Relaxed surfaces of Ca2Pd5Ga4 (Fmmm)

Miller indices refer to the conventional cell with roughly a = 5.7 Å, b = 9.7 Å, c = 15.4 Å. A slab's termination, or an adsorbate's site, needn't be the most stable one. Unless it was free, the lattice is the bulk crystal's, which may come from another functional.

A (010) slab with O added as an adsorbate (16 Ca, 32 Ga, 1 O and 40 Pd atoms), relaxed in RPBE with the first 50 atoms held:
89
Lattice="11.557 0 0 0 15.5781 0 0 0 24.7915" pbc="T T F"
Pd 2.889 7.789 6.181
Pd 8.668 7.789 6.181
Ca 0 5.898 6.501
Ca 5.779 5.898 6.501
Ca 0 9.68 6.501
Ca 5.779 9.68 6.501
Ga 2.889 5.787 7.716
Ga 8.668 5.787 7.716
Ga 2.889 9.791 7.716
Ga 8.668 9.791 7.716
Ga 0 1.971 7.941
Ga 5.779 1.971 7.941
Ga 0 13.607 7.941
Ga 5.779 13.607 7.941
Pd 1.426 7.789 8.642
Pd 4.352 7.789 8.642
Pd 7.205 7.789 8.642
Pd 10.131 7.789 8.642
Pd 1.448 3.918 8.666
Pd 4.331 3.918 8.666
Pd 7.226 3.918 8.666
Pd 10.109 3.918 8.666
Pd 1.448 11.66 8.666
Pd 4.331 11.66 8.666
Pd 7.226 11.66 8.666
Pd 10.109 11.66 8.666
Pd 1.389 0 8.769
Pd 4.39 0 8.769
Pd 7.167 0 8.769
Pd 10.168 0 8.769
Ga 2.889 2.011 9.588
Ga 8.668 2.011 9.588
Ga 0 5.778 9.588
Ga 5.779 5.778 9.588
Ga 0 9.8 9.588
Ga 5.779 9.8 9.588
Ga 2.889 13.567 9.588
Ga 8.668 13.567 9.588
Pd 2.889 0 11.146
Pd 8.668 0 11.146
Ca 0 1.968 11.146
Ca 5.779 1.968 11.146
Ca 2.889 5.821 11.146
Ca 8.668 5.821 11.146
Pd 0 7.789 11.146
Pd 5.779 7.789 11.146
Ca 2.889 9.757 11.146
Ca 8.668 9.757 11.146
Ca 0 13.61 11.146
Ca 5.779 13.61 11.146
Ga 8.8 13.508 12.624
Ga 8.577 2.036 12.678
Ga 2.986 13.519 12.668
Ga 2.704 1.977 12.82
Ga 11.445 5.737 12.845
Ga 5.624 5.82 12.808
Ga 0.121 9.794 12.828
Ga 5.91 9.769 12.851
Pd 4.391 3.723 13.468
Pd 7.32 4.077 13.499
Pd 1.501 7.582 13.539
Pd 10.053 7.96 13.531
Pd 7.29 7.574 13.565
Pd 4.263 7.974 13.559
Pd 4.249 11.523 13.622
Pd 1.384 11.837 13.648
Pd 7.165 11.847 13.596
Pd 7.197 15.309 13.594
Pd 1.37 15.395 13.562
Pd 4.277 0.173 13.664
Pd 10.04 0.183 13.663
Pd 10.185 3.686 13.723
Pd 1.51 3.986 13.744
Pd 10.037 11.549 13.653
Ga 6.066 1.936 14.19
Ga 8.406 9.734 14.341
Ga 3.161 5.808 14.357
Ga 8.951 5.818 14.358
Ga 2.618 9.733 14.358
Ga 5.514 13.531 14.473
Ga 11.342 13.562 14.507
Ga 0.232 1.94 14.663
Ca 8.503 13.689 15.751
Ca 2.707 14.023 15.785
Ca 8.445 2.036 15.933
Ca 4.003 2.458 16.117
Pd 5.725 15.391 16.052
Pd 11.323 15.488 16.107
O 6.208 2.172 16.204

A (010) slab with H added as an adsorbate (8 Ca, 16 Ga, 1 H and 20 Pd atoms), relaxed in RPBE with the first 25 atoms held:
45
Lattice="5.7785 0 0 0 15.5781 0 0 0 24.7915" pbc="T T F"
Pd 2.889 7.789 6.181
Ca 0 5.898 6.501
Ca 0 9.68 6.501
Ga 2.889 5.787 7.716
Ga 2.889 9.791 7.716
Ga 0 1.971 7.941
Ga 0 13.607 7.941
Pd 1.426 7.789 8.642
Pd 4.352 7.789 8.642
Pd 1.448 3.918 8.666
Pd 4.331 3.918 8.666
Pd 1.448 11.66 8.666
Pd 4.331 11.66 8.666
Pd 1.389 0 8.769
Pd 4.39 0 8.769
Ga 2.889 2.011 9.588
Ga 0 5.778 9.588
Ga 0 9.8 9.588
Ga 2.889 13.567 9.588
Pd 2.889 0 11.146
Ca 0 1.968 11.146
Ca 2.889 5.821 11.146
Pd 0 7.789 11.146
Ca 2.889 9.757 11.146
Ca 0 13.61 11.146
Ga 2.923 2.048 12.645
Ga 2.923 13.53 12.645
Ga 0.041 5.772 12.837
Ga 0.041 9.806 12.837
Pd 4.445 0 13.466
Pd 1.575 7.789 13.504
Pd 4.343 7.789 13.554
Pd 1.574 0 13.725
Pd 4.41 3.82 13.673
Pd 1.527 3.885 13.664
Pd 1.527 11.693 13.664
Pd 4.41 11.759 13.673
Ga 2.986 5.812 14.366
Ga 2.986 9.766 14.366
Ga 0.149 1.982 14.544
Ga 0.149 13.596 14.544
Ca 3.089 1.818 15.808
Ca 3.089 13.76 15.808
Pd 5.62 0 16.07
H 4.264 0 17.138

A (010) slab with H added as an adsorbate (8 Ca, 16 Ga, 1 H and 20 Pd atoms), relaxed in RPBE with the first 25 atoms held:
45
Lattice="5.7785 0 0 0 15.5781 0 0 0 24.7915" pbc="T T F"
Pd 2.889 7.789 6.181
Ca 0 5.898 6.501
Ca 0 9.68 6.501
Ga 2.889 5.787 7.716
Ga 2.889 9.791 7.716
Ga 0 1.971 7.941
Ga 0 13.607 7.941
Pd 1.426 7.789 8.642
Pd 4.352 7.789 8.642
Pd 1.448 3.918 8.666
Pd 4.331 3.918 8.666
Pd 1.448 11.66 8.666
Pd 4.331 11.66 8.666
Pd 1.389 0 8.769
Pd 4.39 0 8.769
Ga 2.889 2.011 9.588
Ga 0 5.778 9.588
Ga 0 9.8 9.588
Ga 2.889 13.567 9.588
Pd 2.889 0 11.146
Ca 0 1.968 11.146
Ca 2.889 5.821 11.146
Pd 0 7.789 11.146
Ca 2.889 9.757 11.146
Ca 0 13.61 11.146
Ga 2.819 13.519 12.647
Ga 3.025 2.036 12.673
Ga 5.711 9.814 12.822
Ga 0.146 5.792 12.861
Pd 1.564 7.97 13.52
Pd 4.429 15.397 13.465
Pd 1.474 3.772 13.639
Pd 4.328 7.651 13.556
Pd 4.458 11.876 13.644
Pd 1.549 0.134 13.713
Pd 4.341 3.968 13.675
Pd 1.564 11.575 13.67
Ga 2.749 5.842 14.336
Ga 3.189 9.775 14.346
Ga 5.719 1.993 14.483
Ga 0.303 13.604 14.544
Ca 2.935 1.817 15.821
Ca 3.2 13.727 15.799
Pd 5.59 0.032 16.051
H 4.261 0.048 17.15

A (010) slab (8 Ca, 16 Ga and 20 Pd atoms), relaxed in RPBE with the first 25 atoms held:
44
Lattice="5.7785 0 0 0 15.5781 0 0 0 24.7915" pbc="T T F"
Pd 2.889 7.789 6.181
Ca 0 5.898 6.501
Ca 0 9.68 6.501
Ga 2.889 5.787 7.716
Ga 2.889 9.791 7.716
Ga 0 1.971 7.941
Ga 0 13.607 7.941
Pd 1.426 7.789 8.642
Pd 4.352 7.789 8.642
Pd 1.448 3.918 8.666
Pd 4.331 3.918 8.666
Pd 1.448 11.66 8.666
Pd 4.331 11.66 8.666
Pd 1.389 0 8.769
Pd 4.39 0 8.769
Ga 2.889 2.011 9.588
Ga 0 5.778 9.588
Ga 0 9.8 9.588
Ga 2.889 13.567 9.588
Pd 2.889 0 11.146
Ca 0 1.968 11.146
Ca 2.889 5.821 11.146
Pd 0 7.789 11.146
Ca 2.889 9.757 11.146
Ca 0 13.61 11.146
Ga 2.975 2.054 12.638
Ga 2.8 13.521 12.63
Ga 0.103 5.782 12.836
Ga 5.68 9.799 12.826
Pd 4.272 7.638 13.535
Pd 1.51 7.947 13.539
Pd 1.466 0.128 13.61
Pd 1.396 3.747 13.637
Pd 4.392 11.837 13.629
Pd 4.318 15.437 13.6
Pd 4.281 3.976 13.663
Pd 1.502 11.6 13.666
Ga 2.68 5.824 14.345
Ga 3.109 9.76 14.346
Ga 5.613 1.976 14.522
Ga 0.176 13.604 14.537
Ca 2.752 1.86 15.766
Ca 3.039 13.665 15.759
Pd 5.722 0.007 16.075

A (010) slab with H added as an adsorbate (8 Ca, 16 Ga, 1 H and 20 Pd atoms), relaxed in r2SCAN with the first 25 atoms held:
45
Lattice="5.6699 0 0 0 15.2338 0 0 0 24.6022" pbc="T T F"
Pd 2.835 7.617 6.205
Ca 0 5.742 6.475
Ca 0 9.492 6.475
Ga 2.835 5.66 7.7
Ga 2.835 9.574 7.7
Ga 0 1.926 7.922
Ga 0 13.308 7.922
Pd 1.42 3.829 8.625
Pd 4.249 3.829 8.625
Pd 1.399 7.617 8.606
Pd 4.271 7.617 8.606
Pd 1.42 11.405 8.625
Pd 4.249 11.405 8.625
Pd 1.371 0 8.711
Pd 4.299 0 8.711
Ga 2.835 1.969 9.53
Ga 0 5.648 9.53
Ga 0 9.585 9.53
Ga 2.835 13.265 9.53
Pd 2.835 0 11.051
Ca 0 1.943 11.051
Ca 2.835 5.674 11.051
Pd 0 7.617 11.051
Ca 2.835 9.56 11.051
Ca 0 13.291 11.051
Ga 2.728 2.025 12.53
Ga 3.009 13.246 12.566
Ga 5.568 5.643 12.683
Ga 0.18 9.571 12.72
Pd 4.342 0.244 13.322
Pd 1.53 7.388 13.389
Pd 4.248 7.811 13.423
Pd 4.391 3.59 13.483
Pd 1.546 3.97 13.521
Pd 4.241 11.298 13.527
Pd 1.427 11.591 13.49
Pd 1.505 15.06 13.541
Ga 3.195 5.685 14.165
Ga 2.621 9.517 14.157
Ga 5.532 13.291 14.297
Ga 0.358 1.934 14.372
Ca 3.185 1.88 15.642
Ca 2.811 13.478 15.668
Pd 5.49 15.206 15.836
H 4.17 15.198 16.923

A (010) slab with H added as an adsorbate (8 Ca, 16 Ga, 1 H and 20 Pd atoms), relaxed in r2SCAN with the first 25 atoms held:
45
Lattice="5.6699 0 0 0 15.2338 0 0 0 24.6022" pbc="T T F"
Pd 2.835 7.617 6.205
Ca 0 5.742 6.475
Ca 0 9.492 6.475
Ga 2.835 5.66 7.7
Ga 2.835 9.574 7.7
Ga 0 1.926 7.922
Ga 0 13.308 7.922
Pd 1.42 3.829 8.625
Pd 4.249 3.829 8.625
Pd 1.399 7.617 8.606
Pd 4.271 7.617 8.606
Pd 1.42 11.405 8.625
Pd 4.249 11.405 8.625
Pd 1.371 0 8.711
Pd 4.299 0 8.711
Ga 2.835 1.969 9.53
Ga 0 5.648 9.53
Ga 0 9.585 9.53
Ga 2.835 13.265 9.53
Pd 2.835 0 11.051
Ca 0 1.943 11.051
Ca 2.835 5.674 11.051
Pd 0 7.617 11.051
Ca 2.835 9.56 11.051
Ca 0 13.291 11.051
Ga 2.835 2.015 12.52
Ga 2.835 13.225 12.526
Ga 0 5.642 12.698
Ga 0 9.592 12.696
Pd 1.43 0.003 13.446
Pd 4.24 0.003 13.446
Pd 1.467 7.617 13.395
Pd 4.203 7.617 13.395
Pd 1.419 3.774 13.537
Pd 4.251 3.774 13.537
Pd 1.42 11.461 13.534
Pd 4.25 11.461 13.534
Ga 2.835 5.696 14.183
Ga 2.835 9.537 14.183
Ga 0 1.933 14.383
Ga 0 13.298 14.38
Ca 2.835 1.831 15.644
Ca 2.835 13.419 15.651
Pd 0 15.226 15.886
H 0 15.199 17.501

A (010) slab (8 Ca, 16 Ga and 20 Pd atoms), relaxed in r2SCAN with the first 25 atoms held:
44
Lattice="5.6699 0 0 0 15.2338 0 0 0 24.6022" pbc="T T F"
Pd 2.835 7.617 6.205
Ca 0 5.742 6.475
Ca 0 9.492 6.475
Ga 2.835 5.66 7.7
Ga 2.835 9.574 7.7
Ga 0 1.926 7.922
Ga 0 13.308 7.922
Pd 1.42 3.829 8.625
Pd 4.249 3.829 8.625
Pd 1.399 7.617 8.606
Pd 4.271 7.617 8.606
Pd 1.42 11.405 8.625
Pd 4.249 11.405 8.625
Pd 1.371 0 8.711
Pd 4.299 0 8.711
Ga 2.835 1.969 9.53
Ga 0 5.648 9.53
Ga 0 9.585 9.53
Ga 2.835 13.265 9.53
Pd 2.835 0 11.051
Ca 0 1.943 11.051
Ca 2.835 5.674 11.051
Pd 0 7.617 11.051
Ca 2.835 9.56 11.051
Ca 0 13.291 11.051
Ga 2.707 2.008 12.529
Ga 2.961 13.227 12.534
Ga 5.535 5.655 12.692
Ga 0.135 9.577 12.7
Pd 4.241 0.191 13.445
Pd 1.475 7.409 13.409
Pd 4.192 7.822 13.404
Pd 1.429 15.047 13.448
Pd 4.329 3.618 13.473
Pd 1.491 3.944 13.517
Pd 4.18 11.29 13.516
Pd 1.347 11.612 13.476
Ga 3.122 5.698 14.156
Ga 2.552 9.534 14.159
Ga 5.431 13.301 14.341
Ga 0.246 1.928 14.351
Ca 3.043 1.898 15.614
Ca 2.639 13.384 15.614
Pd 5.627 15.229 15.853

A (010) slab with S added as an adsorbate (8 Ca, 16 Ga, 20 Pd and 1 S atoms), relaxed in r2SCAN with the first 25 atoms held:
45
Lattice="5.6699 0 0 0 15.2338 0 0 0 24.6022" pbc="T T F"
Pd 2.835 7.617 6.205
Ca 0 5.742 6.475
Ca 0 9.492 6.475
Ga 2.835 5.66 7.7
Ga 2.835 9.574 7.7
Ga 0 1.926 7.922
Ga 0 13.308 7.922
Pd 1.42 3.829 8.625
Pd 4.249 3.829 8.625
Pd 1.399 7.617 8.606
Pd 4.271 7.617 8.606
Pd 1.42 11.405 8.625
Pd 4.249 11.405 8.625
Pd 1.371 0 8.711
Pd 4.299 0 8.711
Ga 2.835 1.969 9.53
Ga 0 5.648 9.53
Ga 0 9.585 9.53
Ga 2.835 13.265 9.53
Pd 2.835 0 11.051
Ca 0 1.943 11.051
Ca 2.835 5.674 11.051
Pd 0 7.617 11.051
Ca 2.835 9.56 11.051
Ca 0 13.291 11.051
Ga 2.967 2.019 12.564
Ga 2.688 13.254 12.6
Ga 0.121 5.647 12.69
Ga 5.526 9.592 12.693
Pd 1.346 0.256 13.357
Pd 4.174 7.417 13.393
Pd 1.451 7.821 13.413
Pd 1.324 3.614 13.5
Pd 4.161 3.964 13.534
Pd 1.465 11.305 13.524
Pd 4.289 11.597 13.495
Pd 4.188 15.072 13.488
Ga 2.531 5.703 14.16
Ga 3.077 9.533 14.173
Ga 0.204 13.322 14.247
Ga 5.377 1.934 14.321
Ca 2.648 1.883 15.792
Ca 3.038 13.431 15.832
Pd 0.069 15.203 15.816
S 1.787 15.177 17.4

A (010) slab with S added as an adsorbate (8 Ca, 16 Ga, 20 Pd and 1 S atoms), relaxed in r2SCAN with the first 25 atoms held:
45
Lattice="5.6699 0 0 0 15.2338 0 0 0 24.6022" pbc="T T F"
Pd 2.835 7.617 6.205
Ca 0 5.742 6.475
Ca 0 9.492 6.475
Ga 2.835 5.66 7.7
Ga 2.835 9.574 7.7
Ga 0 1.926 7.922
Ga 0 13.308 7.922
Pd 1.42 3.829 8.625
Pd 4.249 3.829 8.625
Pd 1.399 7.617 8.606
Pd 4.271 7.617 8.606
Pd 1.42 11.405 8.625
Pd 4.249 11.405 8.625
Pd 1.371 0 8.711
Pd 4.299 0 8.711
Ga 2.835 1.969 9.53
Ga 0 5.648 9.53
Ga 0 9.585 9.53
Ga 2.835 13.265 9.53
Pd 2.835 0 11.051
Ca 0 1.943 11.051
Ca 2.835 5.674 11.051
Pd 0 7.617 11.051
Ca 2.835 9.56 11.051
Ca 0 13.291 11.051
Ga 2.688 2.007 12.539
Ga 3.021 13.286 12.639
Ga 5.517 5.68 12.724
Ga 0.175 9.572 12.686
Pd 4.329 0.261 13.411
Pd 1.489 7.394 13.409
Pd 4.205 7.874 13.427
Pd 4.153 11.233 13.418
Pd 1.338 11.653 13.393
Pd 4.336 3.609 13.452
Pd 1.525 4.012 13.472
Pd 1.489 14.991 13.54
Ga 3.169 5.724 14.149
Ga 2.499 9.547 14.16
Ga 0.337 1.978 14.265
Ga 5.351 13.322 14.254
Ca 3.092 1.73 15.581
Pd 0.115 0.176 15.887
Ca 2.368 12.97 15.885
S 5.124 13.196 16.632

A (010) slab with C added as an adsorbate (1 C, 8 Ca, 16 Ga and 20 Pd atoms), relaxed in r2SCAN with the first 25 atoms held:
45
Lattice="5.6699 0 0 0 15.2338 0 0 0 24.6022" pbc="T T F"
Pd 2.835 7.617 6.205
Ca 0 5.742 6.475
Ca 0 9.492 6.475
Ga 2.835 5.66 7.7
Ga 2.835 9.574 7.7
Ga 0 1.926 7.922
Ga 0 13.308 7.922
Pd 1.42 3.829 8.625
Pd 4.249 3.829 8.625
Pd 1.399 7.617 8.606
Pd 4.271 7.617 8.606
Pd 1.42 11.405 8.625
Pd 4.249 11.405 8.625
Pd 1.371 0 8.711
Pd 4.299 0 8.711
Ga 2.835 1.969 9.53
Ga 0 5.648 9.53
Ga 0 9.585 9.53
Ga 2.835 13.265 9.53
Pd 2.835 0 11.051
Ca 0 1.943 11.051
Ca 2.835 5.674 11.051
Pd 0 7.617 11.051
Ca 2.835 9.56 11.051
Ca 0 13.291 11.051
Ga 2.98 13.221 12.543
Ga 2.714 1.983 12.583
Ga 5.523 5.652 12.693
Ga 0.157 9.571 12.682
Pd 1.565 4.017 13.442
Pd 1.485 7.375 13.403
Pd 4.194 7.87 13.418
Pd 4.111 11.198 13.429
Pd 1.369 14.897 13.44
Pd 4.234 0.218 13.48
Pd 4.376 3.573 13.477
Pd 1.286 11.659 13.458
Ga 3.2 5.709 14.139
Ga 0.417 1.976 14.244
Ga 2.469 9.533 14.167
Ga 5.273 13.212 14.379
C 4.399 14.532 15.561
Ca 2.47 13.189 15.731
Ca 3.265 1.594 15.793
Pd 0.382 0.281 15.96

A (010) slab with C added as an adsorbate (1 C, 8 Ca, 16 Ga and 20 Pd atoms), relaxed in r2SCAN with the first 25 atoms held:
45
Lattice="5.6699 0 0 0 15.2338 0 0 0 24.6022" pbc="T T F"
Pd 2.835 7.617 6.205
Ca 0 5.742 6.475
Ca 0 9.492 6.475
Ga 2.835 5.66 7.7
Ga 2.835 9.574 7.7
Ga 0 1.926 7.922
Ga 0 13.308 7.922
Pd 1.42 3.829 8.625
Pd 4.249 3.829 8.625
Pd 1.399 7.617 8.606
Pd 4.271 7.617 8.606
Pd 1.42 11.405 8.625
Pd 4.249 11.405 8.625
Pd 1.371 0 8.711
Pd 4.299 0 8.711
Ga 2.835 1.969 9.53
Ga 0 5.648 9.53
Ga 0 9.585 9.53
Ga 2.835 13.265 9.53
Pd 2.835 0 11.051
Ca 0 1.943 11.051
Ca 2.835 5.674 11.051
Pd 0 7.617 11.051
Ca 2.835 9.56 11.051
Ca 0 13.291 11.051
Ga 2.835 2.035 12.506
Ga 2.835 13.199 12.506
Ga 0 5.629 12.711
Ga 0 9.605 12.711
Pd 1.417 7.617 13.32
Pd 4.253 7.617 13.32
Pd 1.444 0 13.457
Pd 4.226 0 13.457
Pd 1.448 3.822 13.58
Pd 4.222 3.822 13.58
Pd 1.448 11.412 13.58
Pd 4.222 11.412 13.58
Ga 0 1.956 14.34
Ga 0 13.278 14.34
Ga 2.835 5.691 14.57
Ga 2.835 9.542 14.57
C 2.835 7.617 14.85
Ca 2.835 1.875 15.596
Ca 2.835 13.359 15.596
Pd 0 0 15.839

A (010) slab with CH3 added as an adsorbate (1 C, 8 Ca, 16 Ga, 3 H and 20 Pd atoms), relaxed in r2SCAN with the first 25 atoms held:
48
Lattice="5.6699 0 0 0 15.2338 0 0 0 24.6022" pbc="T T F"
Pd 2.835 7.617 6.205
Ca 0 5.742 6.475
Ca 0 9.492 6.475
Ga 2.835 5.66 7.7
Ga 2.835 9.574 7.7
Ga 0 1.926 7.922
Ga 0 13.308 7.922
Pd 1.42 3.829 8.625
Pd 4.249 3.829 8.625
Pd 1.399 7.617 8.606
Pd 4.271 7.617 8.606
Pd 1.42 11.405 8.625
Pd 4.249 11.405 8.625
Pd 1.371 0 8.711
Pd 4.299 0 8.711
Ga 2.835 1.969 9.53
Ga 0 5.648 9.53
Ga 0 9.585 9.53
Ga 2.835 13.265 9.53
Pd 2.835 0 11.051
Ca 0 1.943 11.051
Ca 2.835 5.674 11.051
Pd 0 7.617 11.051
Ca 2.835 9.56 11.051
Ca 0 13.291 11.051
Ga 2.729 2.021 12.527
Ga 2.995 13.247 12.561
Ga 5.574 5.638 12.681
Ga 0.17 9.569 12.726
Pd 4.337 0.234 13.329
Pd 1.523 7.395 13.393
Pd 4.243 7.8 13.421
Pd 4.389 3.591 13.48
Pd 1.54 3.952 13.53
Pd 4.236 11.308 13.529
Pd 1.418 11.588 13.489
Pd 1.504 15.07 13.552
Ga 3.179 5.679 14.159
Ga 2.625 9.519 14.154
Ga 5.532 13.304 14.286
Ga 0.337 1.922 14.381
Ca 3.162 1.859 15.614
Ca 2.809 13.443 15.642
Pd 5.467 15.198 15.859
H 2.859 0.059 17.33
C 3.959 15.137 17.461
H 4.025 14.169 17.983
H 4.228 0.629 18.237

A (010) slab with H added as an adsorbate (16 Ca, 32 Ga, 1 H and 40 Pd atoms), relaxed in RPBE with the first 50 atoms held:
89
Lattice="11.557 0 0 0 15.5781 0 0 0 24.7915" pbc="T T F"
Pd 2.889 7.789 6.181
Pd 8.668 7.789 6.181
Ca 0 5.898 6.501
Ca 5.779 5.898 6.501
Ca 0 9.68 6.501
Ca 5.779 9.68 6.501
Ga 2.889 5.787 7.716
Ga 8.668 5.787 7.716
Ga 2.889 9.791 7.716
Ga 8.668 9.791 7.716
Ga 0 1.971 7.941
Ga 5.779 1.971 7.941
Ga 0 13.607 7.941
Ga 5.779 13.607 7.941
Pd 1.426 7.789 8.642
Pd 4.352 7.789 8.642
Pd 7.205 7.789 8.642
Pd 10.131 7.789 8.642
Pd 1.448 3.918 8.666
Pd 4.331 3.918 8.666
Pd 7.226 3.918 8.666
Pd 10.109 3.918 8.666
Pd 1.448 11.66 8.666
Pd 4.331 11.66 8.666
Pd 7.226 11.66 8.666
Pd 10.109 11.66 8.666
Pd 1.389 0 8.769
Pd 4.39 0 8.769
Pd 7.167 0 8.769
Pd 10.168 0 8.769
Ga 2.889 2.011 9.588
Ga 8.668 2.011 9.588
Ga 0 5.778 9.588
Ga 5.779 5.778 9.588
Ga 0 9.8 9.588
Ga 5.779 9.8 9.588
Ga 2.889 13.567 9.588
Ga 8.668 13.567 9.588
Pd 2.889 0 11.146
Pd 8.668 0 11.146
Ca 0 1.968 11.146
Ca 5.779 1.968 11.146
Ca 2.889 5.821 11.146
Ca 8.668 5.821 11.146
Pd 0 7.789 11.146
Pd 5.779 7.789 11.146
Ca 2.889 9.757 11.146
Ca 8.668 9.757 11.146
Ca 0 13.61 11.146
Ca 5.779 13.61 11.146
Ga 8.688 2.046 12.629
Ga 2.902 2.054 12.645
Ga 2.902 13.524 12.645
Ga 8.688 13.532 12.629
Ga 0.027 5.771 12.837
Ga 5.797 5.78 12.834
Ga 0.027 9.808 12.837
Ga 5.797 9.798 12.834
Pd 4.41 0 13.469
Pd 1.539 7.789 13.519
Pd 4.305 7.789 13.54
Pd 7.324 7.789 13.516
Pd 10.095 7.789 13.544
Pd 10.137 0 13.597
Pd 7.273 3.88 13.642
Pd 7.273 11.698 13.642
Pd 1.541 0 13.664
Pd 7.297 0 13.71
Pd 4.37 3.843 13.671
Pd 10.159 3.826 13.66
Pd 1.487 3.866 13.683
Pd 1.487 11.712 13.683
Pd 4.37 11.735 13.671
Pd 10.159 11.752 13.66
Ga 2.933 5.815 14.368
Ga 8.732 5.815 14.357
Ga 2.933 9.763 14.368
Ga 8.732 9.763 14.357
Ga 5.855 1.987 14.513
Ga 5.855 13.591 14.513
Ga 0.085 1.975 14.586
Ga 0.085 13.603 14.586
Ca 3.034 1.814 15.807
Ca 8.751 1.893 15.751
Ca 8.751 13.685 15.751
Ca 3.034 13.764 15.807
Pd 5.581 0 16.057
Pd 11.466 0 16.111
H 4.266 0 17.166

A (010) slab with H added as an adsorbate (16 Ca, 32 Ga, 1 H and 40 Pd atoms), relaxed in RPBE with the first 50 atoms held:
89
Lattice="11.557 0 0 0 15.5781 0 0 0 24.7915" pbc="T T F"
Pd 2.889 7.789 6.181
Pd 8.668 7.789 6.181
Ca 0 5.898 6.501
Ca 5.779 5.898 6.501
Ca 0 9.68 6.501
Ca 5.779 9.68 6.501
Ga 2.889 5.787 7.716
Ga 8.668 5.787 7.716
Ga 2.889 9.791 7.716
Ga 8.668 9.791 7.716
Ga 0 1.971 7.941
Ga 5.779 1.971 7.941
Ga 0 13.607 7.941
Ga 5.779 13.607 7.941
Pd 1.426 7.789 8.642
Pd 4.352 7.789 8.642
Pd 7.205 7.789 8.642
Pd 10.131 7.789 8.642
Pd 1.448 3.918 8.666
Pd 4.331 3.918 8.666
Pd 7.226 3.918 8.666
Pd 10.109 3.918 8.666
Pd 1.448 11.66 8.666
Pd 4.331 11.66 8.666
Pd 7.226 11.66 8.666
Pd 10.109 11.66 8.666
Pd 1.389 0 8.769
Pd 4.39 0 8.769
Pd 7.167 0 8.769
Pd 10.168 0 8.769
Ga 2.889 2.011 9.588
Ga 8.668 2.011 9.588
Ga 0 5.778 9.588
Ga 5.779 5.778 9.588
Ga 0 9.8 9.588
Ga 5.779 9.8 9.588
Ga 2.889 13.567 9.588
Ga 8.668 13.567 9.588
Pd 2.889 0 11.146
Pd 8.668 0 11.146
Ca 0 1.968 11.146
Ca 5.779 1.968 11.146
Ca 2.889 5.821 11.146
Ca 8.668 5.821 11.146
Pd 0 7.789 11.146
Pd 5.779 7.789 11.146
Ca 2.889 9.757 11.146
Ca 8.668 9.757 11.146
Ca 0 13.61 11.146
Ca 5.779 13.61 11.146
Ga 2.916 2.065 12.619
Ga 8.641 2.065 12.619
Ga 2.86 13.542 12.658
Ga 8.698 13.542 12.658
Ga 5.779 5.767 12.779
Ga 0 9.819 12.762
Ga 0 5.796 12.894
Ga 5.779 9.803 12.913
Pd 4.276 7.744 13.531
Pd 7.281 7.744 13.531
Pd 1.504 7.849 13.534
Pd 10.053 7.849 13.534
Pd 1.441 0.064 13.581
Pd 10.116 0.064 13.581
Pd 1.467 11.673 13.643
Pd 10.09 11.673 13.643
Pd 4.289 15.553 13.648
Pd 7.268 15.553 13.648
Pd 1.433 3.817 13.684
Pd 10.124 3.817 13.684
Pd 4.321 3.898 13.651
Pd 7.236 3.898 13.651
Pd 4.347 11.788 13.708
Pd 7.21 11.788 13.708
Ga 2.82 5.823 14.358
Ga 8.737 5.823 14.358
Ga 2.976 9.765 14.361
Ga 8.581 9.765 14.361
Ga 0 13.581 14.388
Ga 5.779 2 14.492
Ga 0 1.958 14.64
Ga 5.779 13.639 14.674
Ca 2.924 1.916 15.753
Ca 8.633 1.916 15.753
Ca 2.746 13.745 15.805
Ca 8.811 13.745 15.805
Pd 5.779 0.102 16.117
Pd 0 15.399 16.076
H 0 14.804 17.606

A (010) slab with S added as an adsorbate (16 Ca, 32 Ga, 40 Pd and 1 S atoms), relaxed in RPBE with the first 50 atoms held:
89
Lattice="11.557 0 0 0 15.5781 0 0 0 24.7915" pbc="T T F"
Pd 2.889 7.789 6.181
Pd 8.668 7.789 6.181
Ca 0 5.898 6.501
Ca 5.779 5.898 6.501
Ca 0 9.68 6.501
Ca 5.779 9.68 6.501
Ga 2.889 5.787 7.716
Ga 8.668 5.787 7.716
Ga 2.889 9.791 7.716
Ga 8.668 9.791 7.716
Ga 0 1.971 7.941
Ga 5.779 1.971 7.941
Ga 0 13.607 7.941
Ga 5.779 13.607 7.941
Pd 1.426 7.789 8.642
Pd 4.352 7.789 8.642
Pd 7.205 7.789 8.642
Pd 10.131 7.789 8.642
Pd 1.448 3.918 8.666
Pd 4.331 3.918 8.666
Pd 7.226 3.918 8.666
Pd 10.109 3.918 8.666
Pd 1.448 11.66 8.666
Pd 4.331 11.66 8.666
Pd 7.226 11.66 8.666
Pd 10.109 11.66 8.666
Pd 1.389 0 8.769
Pd 4.39 0 8.769
Pd 7.167 0 8.769
Pd 10.168 0 8.769
Ga 2.889 2.011 9.588
Ga 8.668 2.011 9.588
Ga 0 5.778 9.588
Ga 5.779 5.778 9.588
Ga 0 9.8 9.588
Ga 5.779 9.8 9.588
Ga 2.889 13.567 9.588
Ga 8.668 13.567 9.588
Pd 2.889 0 11.146
Pd 8.668 0 11.146
Ca 0 1.968 11.146
Ca 5.779 1.968 11.146
Ca 2.889 5.821 11.146
Ca 8.668 5.821 11.146
Pd 0 7.789 11.146
Pd 5.779 7.789 11.146
Ca 2.889 9.757 11.146
Ca 8.668 9.757 11.146
Ca 0 13.61 11.146
Ca 5.779 13.61 11.146
Ga 8.657 2.063 12.619
Ga 8.657 13.515 12.619
Ga 2.894 2.032 12.704
Ga 2.894 13.546 12.704
Ga 5.761 5.769 12.837
Ga 11.553 5.769 12.827
Ga 5.761 9.809 12.837
Ga 11.553 9.809 12.827
Pd 1.388 0 13.528
Pd 1.483 7.789 13.535
Pd 4.251 7.789 13.518
Pd 7.262 7.789 13.533
Pd 10.036 7.789 13.52
Pd 7.21 0 13.566
Pd 10.035 0 13.63
Pd 4.279 0 13.671
Pd 1.426 3.844 13.685
Pd 7.197 3.84 13.668
Pd 4.312 3.862 13.698
Pd 10.083 3.875 13.659
Pd 1.426 11.734 13.685
Pd 4.312 11.716 13.698
Pd 7.197 11.738 13.668
Pd 10.083 11.703 13.659
Ga 2.86 5.817 14.372
Ga 8.635 5.821 14.366
Ga 2.86 9.761 14.372
Ga 8.635 9.757 14.366
Ga 11.51 1.963 14.478
Ga 11.51 13.615 14.478
Ga 5.734 1.974 14.582
Ga 5.734 13.604 14.582
Ca 8.65 1.865 15.763
Ca 8.65 13.714 15.763
Ca 2.818 1.842 15.963
Ca 2.818 13.736 15.963
Pd 6.047 0 16.104
Pd 11.502 0 16.059
S 1.762 0 17.617
